Relaxed structures from a DFT study of Al2O3 (R-3c); corundum-type structure, in uniaxial strain normal to (0001)

They can include metastable forms, forms that only their symmetry keeps from distorting, and reference structures, such as a clean host or a free molecule. Many lattices were held, and may come from another functional.

The crystal (Al2O3), relaxed in r2SCAN with its uniaxial tensile strain held at 1.2% and no other strain:
{"group": "R-3c", "cell": {"a": 4.755, "c": 13.142}, "sites": [["Al", "12c", 0, 0, 0.1485], ["O", "18e", 0, 0.3065, 0.75]]}

The crystal (Al2O3), relaxed in r2SCAN with its uniaxial tensile strain held at 3% and no other strain:
{"group": "R-3c", "cell": {"a": 4.755, "c": 13.375}, "sites": [["Al", "12c", 0, 0, 0.149], ["O", "18e", 0, 0.3068, 0.75]]}

The crystal (Al2O3), relaxed in r2SCAN with its uniaxial tensile strain held at 6% and no other strain:
{"group": "R-3c", "cell": {"a": 4.755, "c": 13.765}, "sites": [["Al", "12c", 0, 0, 0.1496], ["O", "18e", 0, 0.3072, 0.75]]}

The crystal (Al2O3), relaxed in r2SCAN with its uniaxial tensile strain held at 9% and no other strain:
{"group": "R-3c", "cell": {"a": 4.755, "c": 14.154}, "sites": [["Al", "12c", 0, 0, 0.1499], ["O", "18e", 0, 0.3079, 0.75]]}

The crystal (Al2O3), relaxed in r2SCAN with its uniaxial tensile strain held at 12% and no other strain:
{"group": "R-3c", "cell": {"a": 4.755, "c": 14.544}, "sites": [["Al", "12c", 0, 0, 0.1497], ["O", "18e", 0, 0.3086, 0.75]]}

The crystal (Al2O3), relaxed in r2SCAN with its uniaxial tensile strain held at 15% and no other strain:
{"group": "R-3c", "cell": {"a": 4.755, "c": 14.934}, "sites": [["Al", "12c", 0, 0, 0.1484], ["O", "18e", 0, 0.3099, 0.75]]}

The crystal (Al2O3), relaxed in r2SCAN with its uniaxial tensile strain held at 21% and no other strain:
{"group": "R-3c", "cell": {"a": 4.755, "c": 15.713}, "sites": [["Al", "12c", 0, 0, 0.1398], ["O", "18e", 0, 0.3152, 0.75]]}

The crystal (Al2O3), relaxed in r2SCAN with its uniaxial tensile strain held at 18% and no other strain:
{"group": "R-3c", "cell": {"a": 4.755, "c": 15.323}, "sites": [["Al", "12c", 0, 0, 0.1452], ["O", "18e", 0, 0.3121, 0.75]]}

The crystal (Al2O3), relaxed in PBEsol with its uniaxial tensile strain held at 1.2% and no other strain:
{"group": "R-3c", "cell": {"a": 4.775, "c": 13.172}, "sites": [["Al", "12c", 0, 0, 0.1483], ["O", "18e", 0, 0.3061, 0.75]]}

The crystal (Al2O3), relaxed in PBEsol with its uniaxial tensile strain held at 3% and no other strain:
{"group": "R-3c", "cell": {"a": 4.775, "c": 13.407}, "sites": [["Al", "12c", 0, 0, 0.1488], ["O", "18e", 0, 0.3064, 0.75]]}

The crystal (Al2O3), relaxed in PBEsol with its uniaxial tensile strain held at 6% and no other strain:
{"group": "R-3c", "cell": {"a": 4.775, "c": 13.797}, "sites": [["Al", "12c", 0, 0, 0.1495], ["O", "18e", 0, 0.3068, 0.75]]}

The crystal (Al2O3), relaxed in PBEsol with its uniaxial tensile strain held at 9% and no other strain:
{"group": "R-3c", "cell": {"a": 4.775, "c": 14.187}, "sites": [["Al", "12c", 0, 0, 0.1498], ["O", "18e", 0, 0.3073, 0.75]]}

The crystal (Al2O3), relaxed in PBEsol with its uniaxial tensile strain held at 12% and no other strain:
{"group": "R-3c", "cell": {"a": 4.775, "c": 14.578}, "sites": [["Al", "12c", 0, 0, 0.1497], ["O", "18e", 0, 0.3081, 0.75]]}

The crystal (Al2O3), relaxed in PBEsol with its uniaxial tensile strain held at 15% and no other strain:
{"group": "R-3c", "cell": {"a": 4.775, "c": 14.968}, "sites": [["Al", "12c", 0, 0, 0.1486], ["O", "18e", 0, 0.3092, 0.75]]}

The crystal (Al2O3), relaxed in PBEsol with its uniaxial tensile strain held at 18% and no other strain:
{"group": "R-3c", "cell": {"a": 4.775, "c": 15.359}, "sites": [["Al", "12c", 0, 0, 0.1464], ["O", "18e", 0, 0.3108, 0.75]]}

The crystal (Al2O3), relaxed in PBEsol with its uniaxial tensile strain held at 21% and no other strain:
{"group": "R-3c", "cell": {"a": 4.775, "c": 15.749}, "sites": [["Al", "12c", 0, 0, 0.1413], ["O", "18e", 0, 0.3136, 0.75]]}

The crystal (Al2O3), relaxed in PBEsol with its uniaxial tensile strain held at 24% and no other strain:
{"group": "R-3c", "cell": {"a": 4.775, "c": 16.14}, "sites": [["Al", "12c", 0, 0, 0.1345], ["O", "18e", 0, 0.3169, 0.75]]}

The crystal (Al2O3), relaxed in PBEsol with its uniaxial tensile strain held at 19.32% and no other strain:
{"group": "R-3c", "cell": {"a": 4.775, "c": 15.531}, "sites": [["Al", "12c", 0, 0, 0.1441], ["O", "18e", 0, 0.3121, 0.75]]}

The crystal (Al2O3), relaxed in RPBE with its uniaxial tensile strain held at 1.2% and no other strain:
{"group": "R-3c", "cell": {"a": 4.838, "c": 13.376}, "sites": [["Al", "12c", 0, 0, 0.1482], ["O", "18e", 0, 0.3066, 0.25]]}

The crystal (Al2O3), relaxed in RPBE with its uniaxial tensile strain held at 3% and no other strain:
{"group": "R-3c", "cell": {"a": 4.838, "c": 13.614}, "sites": [["Al", "12c", 0, 0, 0.1487], ["O", "18e", 0, 0.3069, 0.25]]}

The crystal (Al2O3), relaxed in RPBE with its uniaxial tensile strain held at 6% and no other strain:
{"group": "R-3c", "cell": {"a": 4.838, "c": 14.01}, "sites": [["Al", "12c", 0, 0, 0.1491], ["O", "18e", 0, 0.3075, 0.25]]}

The crystal (Al2O3), relaxed in RPBE with its uniaxial tensile strain held at 9% and no other strain:
{"group": "R-3c", "cell": {"a": 4.838, "c": 14.407}, "sites": [["Al", "12c", 0, 0, 0.1492], ["O", "18e", 0, 0.3082, 0.25]]}

The crystal (Al2O3), relaxed in RPBE with its uniaxial tensile strain held at 12% and no other strain:
{"group": "R-3c", "cell": {"a": 4.838, "c": 14.803}, "sites": [["Al", "12c", 0, 0, 0.1485], ["O", "18e", 0, 0.3092, 0.25]]}

The crystal (Al2O3), relaxed in RPBE with its uniaxial tensile strain held at 15% and no other strain:
{"group": "R-3c", "cell": {"a": 4.838, "c": 15.2}, "sites": [["Al", "12c", 0, 0, 0.1467], ["O", "18e", 0, 0.3108, 0.25]]}

The crystal (Al2O3), relaxed in RPBE with its uniaxial tensile strain held at 21% and no other strain:
{"group": "R-3c", "cell": {"a": 4.838, "c": 15.993}, "sites": [["Al", "12c", 0, 0, 0.1342], ["O", "18e", 0, 0.3181, 0.25]]}

The crystal (Al2O3), relaxed in RPBE with its uniaxial tensile strain held at 19.5% and no other strain:
{"group": "R-3c", "cell": {"a": 4.838, "c": 15.795}, "sites": [["Al", "12c", 0, 0, 0.138], ["O", "18e", 0, 0.316, 0.25]]}

The crystal (Al2O3), relaxed in RPBE with its uniaxial tensile strain held at 18.75% and no other strain:
{"group": "R-3c", "cell": {"a": 4.838, "c": 15.696}, "sites": [["Al", "12c", 0, 0, 0.1398], ["O", "18e", 0, 0.3149, 0.25]]}

The crystal (Al2O3), relaxed in RPBE with its uniaxial tensile strain held at 17.59% and no other strain:
{"group": "R-3c", "cell": {"a": 4.838, "c": 15.542}, "sites": [["Al", "12c", 0, 0, 0.1423], ["O", "18e", 0, 0.3135, 0.25]]}

The crystal (Al2O3), relaxed in RPBE with its uniaxial tensile strain held at 18% and no other strain:
{"group": "R-3c", "cell": {"a": 4.838, "c": 15.596}, "sites": [["Al", "12c", 0, 0, 0.1415], ["O", "18e", 0, 0.314, 0.25]]}

The crystal (Al2O3), relaxed in RPBE with its uniaxial tensile strain held at 16.88% and no other strain:
{"group": "R-3c", "cell": {"a": 4.838, "c": 15.448}, "sites": [["Al", "12c", 0, 0, 0.1436], ["O", "18e", 0, 0.3129, 0.25]]}
